Relaxed surfaces of Y3Se5In (P2/m)

Miller indices refer to the conventional cell with roughly a = 7.1 Å, b = 4.1 Å, c = 34.7 Å, beta = 93.9°. A slab's termination, or an adsorbate's site, needn't be the most stable one. Unless it was free, the lattice is the bulk crystal's, which may come from another functional.

A (001) slab (4 In, 20 Se and 12 Y atoms), relaxed in r2SCAN+rVV10:
36
Lattice="4.1136 0 0 0 7.1185 0 0 0 46.9781" pbc="T T F"
Se 2.057 3.396 7.648
Se 0 6.867 7.688
Y 2.057 1.013 9.014
Y 0 4.501 9.047
Se 0 2.166 10.847
Se 2.057 5.771 10.954
Y 0 7.053 12.328
Se 2.057 1.116 14.166
Se 0 4.803 14.273
Y 0 2.41 15.758
Y 2.057 5.909 15.873
Se 0 0.062 17.446
Se 2.057 3.503 17.399
In 2.057 1.196 19.585
In 0 4.734 19.719
Se 0 2.373 21.887
Se 2.057 5.933 21.872
Y 0 0 23.489
Y 2.057 3.559 23.489
Se 2.057 1.186 25.106
Se 0 4.746 25.091
In 0 2.385 27.259
In 2.057 5.922 27.393
Se 0 7.056 29.532
Se 2.057 3.616 29.579
Y 2.057 1.209 31.105
Y 0 4.709 31.221
Se 0 2.316 32.705
Se 2.057 6.003 32.812
Y 0 0.065 34.65
Se 2.057 1.348 36.024
Se 0 4.953 36.131
Y 0 2.618 37.931
Y 2.057 6.105 37.964
Se 0 0.252 39.29
Se 2.057 3.723 39.33
